Relaxed structures from a DFT study of these cases:
- the reaction Ti(Me2amd)2* + H(Me2amd)(g) → Ti(Me2amd)3* + H* (on O) (Me2amd = N,N'-dimethylacetamidinate) at a top Ti atom (originally bonded to 5 O) on bare anatase TiO2(101)
- a top Ti atom (originally bonded to 5 O) carrying 2 Me2amd (the surface has 2 H on its O atoms; Me2amd = N,N'-dimethylacetamidinate) on bare anatase TiO2(101)
- a top Ti atom (originally bonded to 5 O) carrying 3 Me2amd (the surface has 3 H on its O atoms; Me2amd = N,N'-dimethylacetamidinate) on bare anatase TiO2(101)

They can include metastable forms and reference structures, such as a clean host or a free molecule. Learned potentials proposed many of the starting structures, and made any amorphous part.

A slab (C12H30N6O128Ti64), relaxed in r2SCAN+rVV10 with the first 48 atoms held:
240
Lattice="12.7285 0 0 -3.7716 12.1569 0 0 0 32.5" pbc="T T F"
O 11.499 0.903 6
O 6.255 2.423 6
O 1.01 3.942 6
O 8.494 5.462 6
O 3.249 6.982 6
O -1.995 8.501 6
O 5.488 10.021 6
O 0.244 11.54 6
O 8.688 0.63 6.66
O 3.443 2.15 6.66
O 10.927 3.67 6.66
O 5.682 5.189 6.66
O 0.438 6.709 6.66
O 7.922 8.229 6.66
O 2.677 9.748 6.66
O -2.568 11.268 6.66
Ti 2.732 0.33 6.878
Ti 10.216 1.849 6.878
Ti 4.971 3.369 6.878
Ti -0.273 4.889 6.878
Ti 7.211 6.408 6.878
Ti 1.966 7.928 6.878
Ti 9.45 9.448 6.878
Ti 4.205 10.967 6.878
Ti 12.449 0.203 7.408
O 1.151 1.494 7.402
Ti 7.205 1.722 7.408
O 8.635 3.014 7.402
Ti 1.96 3.242 7.408
O 3.39 4.533 7.402
Ti 9.444 4.762 7.408
O -1.854 6.053 7.402
Ti 4.199 6.281 7.408
O 5.63 7.573 7.402
Ti -1.045 7.801 7.408
O 0.385 9.092 7.402
Ti 6.439 9.32 7.408
O 7.869 10.612 7.402
Ti 1.194 10.84 7.408
O 2.624 12.132 7.402
O 10.98 1.286 8.378
O 5.735 2.806 8.378
O 0.491 4.326 8.378
O 7.974 5.845 8.378
O 2.73 7.365 8.378
O -2.515 8.884 8.378
O 4.969 10.404 8.378
O -0.276 11.924 8.378
O 2.306 2.993 9.444
O 1.538 10.586 9.449
O -3.708 12.106 9.441
O 7.547 1.47 9.451
O 9.786 4.512 9.453
O 4.549 6.026 9.463
O -0.701 7.547 9.451
O 6.782 9.063 9.45
Ti 11.384 0.989 10.319
Ti 6.144 2.508 10.321
Ti 0.895 4.031 10.321
Ti 8.378 5.547 10.323
Ti 3.145 7.06 10.321
Ti -2.11 8.583 10.322
Ti 5.375 10.101 10.321
Ti 0.136 11.623 10.324
O 4.702 1.227 10.377
O -0.546 2.746 10.382
O 6.937 4.266 10.383
O 1.698 5.784 10.385
O 9.177 7.301 10.382
O 3.934 8.819 10.383
O -1.311 10.341 10.374
O 6.172 11.86 10.382
O 2.374 0.595 10.921
O 9.858 2.113 10.922
O 4.616 3.635 10.938
O -0.631 5.153 10.926
O 6.853 6.668 10.946
O 1.609 8.189 10.932
O 9.09 9.709 10.927
O 3.847 11.229 10.929
Ti 8.431 0.816 10.991
Ti 3.187 2.339 10.976
Ti 10.669 3.859 10.989
Ti 5.43 5.374 11.017
Ti 0.181 6.903 10.99
Ti 7.664 8.418 10.994
Ti 2.416 9.937 10.992
Ti -2.822 11.456 10.973
O 12.247 0.356 11.836
O 6.998 1.888 11.849
O 1.755 3.397 11.839
O -1.254 7.958 11.846
O 6.228 9.469 11.843
O 0.986 10.996 11.845
O 9.223 4.913 11.852
O 4 6.434 11.858
O 8.773 0.582 12.947
O 3.532 2.092 12.94
O 10.998 3.615 12.949
O -2.478 11.201 12.934
O 5.774 5.115 13.009
O 0.507 6.638 12.958
O 8.003 8.164 12.965
O 2.756 9.686 12.951
Ti 12.595 0.107 13.794
Ti 7.342 1.628 13.806
Ti 2.094 3.145 13.8
Ti 9.562 4.678 13.81
Ti 4.336 6.161 13.808
Ti -0.916 7.708 13.813
Ti 6.583 9.227 13.809
Ti 1.348 10.725 13.824
O 5.921 0.329 13.868
O 0.671 1.855 13.855
O 8.139 3.382 13.913
O 2.902 4.888 13.868
O 10.375 6.418 13.872
O 5.151 7.915 13.898
O -0.09 9.445 13.865
O 7.401 10.967 13.869
O 11.074 1.22 14.383
O 0.577 4.255 14.406
O 2.81 7.289 14.403
O -2.425 8.827 14.415
O 5.062 10.346 14.369
O -0.179 11.856 14.389
Ti 4.385 1.449 14.452
O 5.831 2.735 14.454
Ti -0.861 2.977 14.457
O 8.056 5.778 14.471
Ti 1.376 6.021 14.479
Ti 8.857 7.545 14.507
Ti 3.642 9.034 14.467
Ti -1.62 10.581 14.457
Ti 5.87 12.088 14.468
Ti 6.626 4.481 14.58
O 8.228 0.978 15.341
O 2.987 2.504 15.337
O 10.462 4.019 15.344
O -3.002 11.634 15.326
O 5.169 5.526 15.395
O -0.024 7.074 15.357
O 7.433 8.596 15.361
O 2.224 10.071 15.364
O 4.764 1.123 16.389
O -0.486 2.65 16.395
O 1.74 5.673 16.425
O 9.28 7.265 16.408
O 4.024 8.781 16.394
O -1.18 10.288 16.406
O 6.263 11.809 16.398
O 6.971 4.224 16.564
H 4.804 8.323 16.75
Ti 8.562 0.714 17.345
O 1.889 0.963 17.343
O 6.346 7.035 17.312
O 8.649 10.121 17.291
Ti 3.345 2.242 17.357
O 9.324 2.522 17.418
Ti 10.797 3.8 17.353
O 4.085 3.993 17.442
Ti 5.574 5.436 17.358
O -1.147 5.533 17.377
Ti 0.297 6.796 17.392
Ti 7.665 8.401 17.428
Ti 2.624 9.773 17.392
Ti -2.661 11.356 17.367
O 3.393 11.554 17.401
O 1.181 8.518 17.46
Ti 5.555 0.549 17.866
Ti 0.291 2.087 17.89
Ti 2.463 5.049 17.925
Ti 9.988 6.73 17.91
Ti -0.426 9.72 17.906
Ti 7.073 11.256 17.907
O 7.043 1.787 18.075
Ti 7.83 3.599 18.087
O -1.166 7.908 18.143
O 12.381 0.296 18.216
O 1.812 3.274 18.187
O 9.315 4.881 18.158
O 1.112 10.899 18.154
O 3.975 6.269 18.294
O 6.451 9.548 18.264
H 3.851 7.216 18.499
O 9.536 0.096 18.772
O 4.282 1.498 18.772
O 11.765 3.098 18.762
O 1.209 6.065 18.811
O 8.687 7.666 18.789
H 4.531 9.385 18.827
O -1.702 10.656 18.793
O 6.5 4.753 18.94
O 3.576 9.169 18.868
H 9.892 2.029 20.259
N 8.085 3.146 20.319
H 3.478 3.701 20.324
H 10.35 5.853 20.343
H 10.081 3.766 20.382
H 2.682 5.282 20.532
H 8.426 0.502 20.591
C 9.479 2.931 20.716
H 3.591 8.118 20.799
H 7.562 8.211 20.769
C 7.202 2.239 20.85
Ti 6.691 4.781 20.879
H 9.686 7.391 20.914
H 4.338 1.502 21.027
C 3.38 4.569 20.981
H 6.761 0.162 21.098
N 6.027 2.747 21.054
N 6.128 6.768 21.14
C 7.603 0.845 21.214
N 4.677 5.157 21.193
C 9.867 6.352 21.196
H 5.977 8.865 21.176
C 4.854 6.471 21.322
C 6.689 8.066 21.402
N 8.648 5.672 21.542
C 4.994 2.004 21.742
C 3.783 7.457 21.651
H 9.567 2.856 21.807
H 2.909 4.219 21.909
H 2.854 6.959 21.919
H 10.601 6.334 22.006
H 7.917 0.803 22.263
H 4.391 2.697 22.323
H 5.411 1.265 22.431
H 4.105 8.083 22.485
H 6.999 8.164 22.453
C 8.414 5.256 22.761
N 7.239 4.615 22.858
H 10.294 4.949 23.743
H 5.756 3.63 23.901
C 9.342 5.451 23.927
C 6.755 4.026 24.077
H 9.558 6.511 24.074
H 7.382 3.197 24.431
H 8.916 5.052 24.843
H 6.674 4.754 24.893
